Relaxed structures: Pm-3m MgPd(110) on Pnma PtSi(011)

11 cells of MgPd(110) on 4 of PtSi(011), with [1-14] along [21-1]; the film is strained by +2.5% and −1.0% in the plane and +0.0% along its normal. The learned potential PET-MAD placed the film on the substrate, for up to three pairs of terminations. DFT then relaxed up to 6 Å on each side of the interface, with the rest of the substrate held and the rest of the film rigid, and the same atoms of each slab alone.

The interface (66 Mg, 66 Pd, 64 Pt and 64 Si atoms), relaxed in r2SCAN+rVV10:
260
Lattice="11.2212 6.9418 0 -11.2212 6.9418 0 0 0 38.4" pbc="T T F"
Si -0.97 3.049 7.273
Si 4.641 3.049 7.273
Si -7.446 6.523 7.278
Si -1.835 6.523 7.278
Si 3.775 6.523 7.278
Si 9.386 6.523 7.278
Si -0.97 9.991 7.273
Si 4.641 9.991 7.273
Pt -5.614 5.12 8.09
Pt -0.003 5.12 8.09
Pt 5.607 5.12 8.09
Pt -8.42 8.592 8.086
Pt -2.809 8.592 8.086
Pt 2.801 8.592 8.086
Pt 8.412 8.592 8.086
Pt -0.003 12.062 8.09
Pt -0.046 1.035 8.324
Pt -2.765 4.506 8.32
Pt 2.845 4.506 8.32
Pt -5.656 7.977 8.324
Pt -0.046 7.977 8.324
Pt 5.565 7.977 8.324
Pt -2.765 11.448 8.32
Pt 2.845 11.448 8.32
Si -4.596 3.086 9.051
Si 1.015 3.086 9.051
Si -9.436 6.557 9.055
Si -3.825 6.557 9.055
Si 1.785 6.557 9.055
Si 7.396 6.557 9.055
Si -4.596 10.027 9.051
Si 1.015 10.027 9.051
Si -1.773 1.318 10.202
Si -6.643 4.788 10.206
Si -1.032 4.788 10.206
Si 4.578 4.788 10.206
Si -7.383 8.26 10.202
Si -1.773 8.26 10.202
Si 3.838 8.26 10.202
Si -1.032 11.73 10.206
Pt -2.805 3.368 11.073
Pt 2.805 3.368 11.073
Pt -5.612 6.839 11.075
Pt -0.002 6.839 11.075
Pt 5.609 6.839 11.075
Pt -2.805 10.31 11.073
Pt 2.805 10.31 11.073
Pt -0.002 13.781 11.075
Pt 0.022 2.785 11.337
Pt -8.439 6.256 11.335
Pt -2.829 6.256 11.335
Pt 2.782 6.256 11.335
Pt 8.393 6.256 11.335
Pt -5.589 9.727 11.337
Pt 0.022 9.727 11.337
Pt 5.632 9.727 11.337
Si 1.81 1.371 12.21
Si -4.616 4.842 12.21
Si 0.995 4.842 12.21
Si 6.605 4.842 12.21
Si -3.8 8.313 12.21
Si 1.81 8.313 12.21
Si 7.421 8.313 12.21
Si 0.995 11.784 12.21
Si -1.795 3.127 13.262
Si 3.825 3.127 13.275
Si -6.639 6.597 13.269
Si -1.01 6.599 13.268
Si 4.602 6.593 13.274
Si 10.206 6.583 13.266
Si -1.791 10.065 13.271
Si 3.793 10.066 13.277
Pt -0.02 1.698 14.102
Pt -2.796 5.199 14.114
Pt -5.637 8.65 14.144
Pt 5.567 8.646 14.149
Pt -0.016 8.654 14.121
Pt -2.801 12.124 14.109
Pt 2.844 5.185 14.155
Pt 2.813 12.123 14.175
Pt -5.638 4.604 14.351
Pt 0.022 4.601 14.367
Pt 5.619 4.609 14.447
Pt -8.428 8.067 14.395
Pt -2.828 8.065 14.421
Pt 2.792 8.07 14.414
Pt 8.384 8.056 14.382
Pt 0.015 11.542 14.386
Si -3.873 3.188 15.175
Si -3.86 10.126 15.25
Si 1.804 3.184 15.255
Si -4.588 6.631 15.278
Si 1.045 6.639 15.27
Si -10.188 6.653 15.291
Si 6.637 6.658 15.323
Si 1.792 10.119 15.307
Si -1.023 1.424 16.329
Si -1.799 4.914 16.342
Si 3.874 4.901 16.442
Si -0.957 8.345 16.371
Si -6.576 8.359 16.439
Si 4.572 8.366 16.43
Si -1.819 11.871 16.364
Si -7.464 4.943 16.465
Pt 0.042 3.55 17.027
Pt -5.637 3.52 17.078
Pt 0.026 10.448 17.106
Pt -2.791 2.825 17.215
Pt 2.797 6.94 17.201
Pt -8.476 7.017 17.209
Pt 8.35 6.966 17.216
Pt -2.728 6.945 17.262
Pt -2.737 9.798 17.319
Pt -5.536 10.427 17.304
Pt 2.857 2.851 17.402
Pt -5.572 6.314 17.438
Pt 0.042 6.336 17.434
Pt -0.091 13.31 17.415
Pt 5.627 6.373 17.516
Pt 2.774 9.818 17.521
Si 0.832 1.577 18.13
Si -3.729 4.842 18.136
Si -4.522 8.374 18.142
Si 1.85 4.847 18.223
Si 1.762 11.967 18.203
Si 7.543 4.945 18.309
Si 0.865 8.429 18.292
Si 6.54 8.613 18.253
Mg 3.988 6.612 19.837
Mg -1.203 0.963 19.907
Pd 0.116 3.309 19.913
Pd -7.26 6.573 19.895
Pd -0.952 7.936 19.934
Pd -3.264 2.991 19.996
Mg -1.908 5.39 19.997
Mg -6.253 9.191 20.034
Mg -0.064 10.494 20.004
Pd 5.97 4.749 20.086
Pd -4.143 7.198 20.109
Pd 5.059 9.112 20.104
Pd -2.113 12.317 20.082
Pd 2.974 4.122 20.2
Mg -5.339 4.735 20.167
Pd 2.115 8.53 20.238
Mg -3.092 9.753 20.152
Pd 0.951 12.969 20.176
Mg 2.158 1.548 20.29
Mg 0.937 6.087 20.291
Mg 7.098 7.146 20.268
Mg 3.055 10.982 20.257
Mg -1.572 3.157 22.174
Pd -3.603 5.068 22.246
Mg -5.711 6.943 22.245
Pd 0.418 1.259 22.273
Mg 1.442 3.795 22.323
Mg 7.598 5.024 22.304
Pd -0.597 5.665 22.349
Mg -8.679 6.317 22.314
Pd 2.573 6.331 22.32
Pd 5.5 6.914 22.318
Mg -2.573 7.584 22.266
Pd 8.663 7.588 22.31
Mg 0.447 8.222 22.305
Pd -4.665 9.451 22.291
Mg 6.59 9.457 22.295
Pd -1.541 10.105 22.285
Mg -0.573 12.63 22.334
Pd -6.671 4.402 22.396
Mg 4.553 4.419 22.359
Mg 3.559 8.843 22.411
Pd -7.659 8.881 22.38
Pd 1.446 10.751 22.365
Mg -1.064 0.958 24.527
Mg 1.972 1.585 24.514
Pd -3.086 2.851 24.491
Pd -0.08 3.476 24.51
Pd 3.005 4.109 24.536
Mg -5.117 4.745 24.521
Pd 6.082 4.734 24.547
Mg -2.11 5.375 24.524
Mg 0.977 6.004 24.511
Pd -7.177 6.641 24.529
Pd -4.139 7.266 24.49
Mg 7.091 7.262 24.499
Pd -1.071 7.894 24.521
Pd 1.977 8.528 24.55
Mg -3.103 9.78 24.497
Mg -0.064 10.421 24.543
Pd -2.097 12.314 24.535
Pd 0.973 12.949 24.529
Mg 4.036 6.633 24.563
Mg -6.153 9.156 24.552
Pd 5.078 9.163 24.555
Mg 3.004 11.058 24.551
Pd 0.46 1.275 26.743
Mg -1.58 3.168 26.743
Mg 1.481 3.799 26.743
Pd -6.68 4.43 26.743
Mg 4.541 4.43 26.743
Pd -3.62 5.061 26.743
Mg 7.601 5.061 26.743
Pd -0.56 5.692 26.743
Mg -8.72 6.323 26.743
Pd 2.501 6.323 26.743
Mg -5.66 6.954 26.743
Pd 5.561 6.954 26.743
Mg -2.6 7.585 26.743
Pd 8.621 7.585 26.743
Mg 0.46 8.216 26.743
Pd -7.7 8.848 26.743
Mg 3.521 8.848 26.743
Pd -4.64 9.479 26.743
Mg 6.581 9.479 26.743
Pd -1.58 10.11 26.743
Pd 1.481 10.741 26.743
Mg -0.56 12.634 26.743
Mg -1.068 0.957 28.928
Mg 1.993 1.588 28.928
Mg -5.148 4.744 28.928
Mg -2.088 5.375 28.928
Mg 0.972 6.006 28.928
Mg 4.033 6.637 28.928
Mg 7.093 7.268 28.928
Mg -6.168 9.161 28.928
Mg -3.108 9.792 28.928
Mg -0.048 10.423 28.928
Mg 3.013 11.054 28.928
Pd -3.109 2.85 28.957
Pd -0.049 3.481 28.957
Pd 3.011 4.112 28.957
Pd 6.072 4.744 28.957
Pd -7.19 6.637 28.957
Pd -4.129 7.268 28.957
Pd -1.069 7.899 28.957
Pd 1.991 8.53 28.957
Pd 5.051 9.161 28.957
Pd -2.089 12.316 28.957
Pd 0.971 12.947 28.957
Pd 0.463 1.273 31.021
Pd -6.678 4.428 31.021
Pd -3.618 5.059 31.021
Pd -0.557 5.69 31.021
Pd 2.503 6.322 31.021
Pd 5.563 6.953 31.021
Pd 8.624 7.584 31.021
Pd -7.698 8.846 31.021
Pd -4.638 9.477 31.021
Pd -1.577 10.108 31.021
Pd 1.483 10.739 31.021
Mg -1.578 3.167 31.224
Mg 1.483 3.798 31.224
Mg 4.543 4.429 31.224
Mg 7.603 5.06 31.224
Mg -8.718 6.322 31.224
Mg -5.658 6.953 31.224
Mg -2.598 7.584 31.224
Mg 0.463 8.215 31.224
Mg 3.523 8.846 31.224
Mg 6.583 9.478 31.224
Mg -0.558 12.633 31.224

The strained slab of Pm-3m MgPd(110) alone (66 Mg and 66 Pd atoms), relaxed in r2SCAN+rVV10:
132
Lattice="11.2212 6.9418 0 -11.2212 6.9418 0 0 0 25.6" pbc="T T F"
Mg -1.065 0.951 7.159
Mg 1.996 1.582 7.159
Mg -5.145 4.738 7.159
Mg -2.085 5.368 7.159
Mg 0.976 6 7.16
Mg 4.036 6.631 7.159
Mg 7.096 7.261 7.16
Mg -6.165 9.154 7.159
Mg -3.105 9.786 7.159
Mg -0.045 10.417 7.159
Mg 3.015 11.048 7.159
Pd -3.105 2.844 7.411
Pd -0.045 3.475 7.411
Pd 3.016 4.106 7.41
Pd 6.076 4.737 7.411
Pd -7.185 6.63 7.411
Pd -4.126 7.262 7.411
Pd -1.065 7.893 7.411
Pd 1.996 8.524 7.411
Pd 5.056 9.155 7.411
Pd -2.085 12.31 7.411
Pd 0.975 12.941 7.411
Pd 0.465 1.265 9.442
Pd -6.675 4.42 9.441
Pd -3.615 5.051 9.442
Pd -0.555 5.682 9.442
Pd 2.506 6.313 9.442
Pd 5.565 6.944 9.442
Pd 8.626 7.576 9.442
Pd -7.695 8.837 9.442
Pd -4.635 9.469 9.442
Pd -1.575 10.1 9.442
Pd 1.485 10.731 9.442
Mg -1.574 3.158 9.508
Mg 1.486 3.789 9.508
Mg 4.546 4.42 9.508
Mg 7.606 5.051 9.508
Mg -8.716 6.313 9.508
Mg -5.655 6.944 9.509
Mg -2.595 7.575 9.508
Mg 0.466 8.206 9.508
Mg 3.525 8.838 9.509
Mg 6.586 9.468 9.509
Mg -0.555 12.624 9.508
Mg -1.066 0.951 11.674
Mg 1.995 1.582 11.674
Pd -3.105 2.844 11.712
Pd -0.045 3.475 11.712
Pd 3.015 4.106 11.712
Mg -5.146 4.737 11.674
Pd 6.075 4.737 11.712
Mg -2.085 5.368 11.674
Mg 0.975 5.999 11.674
Pd -7.186 6.631 11.712
Mg 4.035 6.63 11.675
Pd -4.126 7.262 11.712
Mg 7.095 7.261 11.675
Pd -1.065 7.893 11.712
Pd 1.995 8.524 11.712
Mg -6.166 9.155 11.674
Pd 5.055 9.154 11.712
Mg -3.106 9.786 11.674
Mg -0.045 10.417 11.674
Mg 3.015 11.048 11.674
Pd -2.086 12.31 11.712
Pd 0.975 12.942 11.712
Pd 0.464 1.268 13.907
Mg -1.576 3.161 13.907
Mg 1.484 3.792 13.907
Pd -6.677 4.423 13.907
Mg 4.545 4.423 13.907
Pd -3.616 5.054 13.907
Mg 7.605 5.054 13.907
Pd -0.556 5.685 13.907
Mg -8.717 6.317 13.907
Pd 2.504 6.317 13.907
Mg -5.656 6.948 13.907
Pd 5.565 6.948 13.907
Mg -2.596 7.579 13.907
Pd 8.625 7.579 13.907
Mg 0.464 8.21 13.907
Pd -7.697 8.841 13.907
Mg 3.524 8.841 13.907
Pd -4.636 9.472 13.907
Mg 6.585 9.472 13.907
Pd -1.576 10.103 13.907
Pd 1.484 10.734 13.907
Mg -0.556 12.627 13.907
Mg -1.064 0.95 16.091
Mg 1.996 1.582 16.091
Pd -3.106 2.844 16.121
Pd -0.045 3.475 16.121
Pd 3.015 4.106 16.121
Mg -5.144 4.737 16.091
Pd 6.075 4.737 16.121
Mg -2.084 5.368 16.091
Mg 0.976 5.999 16.091
Pd -7.186 6.63 16.121
Mg 4.037 6.63 16.091
Pd -4.126 7.261 16.121
Mg 7.097 7.261 16.091
Pd -1.065 7.892 16.121
Pd 1.995 8.523 16.121
Mg -6.165 9.154 16.091
Pd 5.055 9.154 16.121
Mg -3.104 9.786 16.091
Mg -0.044 10.417 16.091
Mg 3.016 11.048 16.091
Pd -2.086 12.31 16.121
Pd 0.975 12.941 16.121
Pd 0.466 1.266 18.185
Pd -6.674 4.422 18.185
Pd -3.614 5.053 18.185
Pd -0.554 5.684 18.185
Pd 2.507 6.315 18.185
Pd 5.567 6.946 18.185
Pd 8.627 7.577 18.185
Pd -7.694 8.839 18.185
Pd -4.634 9.47 18.185
Pd -1.574 10.101 18.185
Pd 1.487 10.732 18.185
Mg -1.574 3.16 18.387
Mg 1.486 3.791 18.387
Mg 4.547 4.422 18.387
Mg 7.607 5.053 18.387
Mg -8.715 6.315 18.387
Mg -5.654 6.947 18.387
Mg -2.594 7.578 18.387
Mg 0.466 8.209 18.387
Mg 3.527 8.84 18.387
Mg 6.587 9.471 18.387
Mg -0.554 12.626 18.387
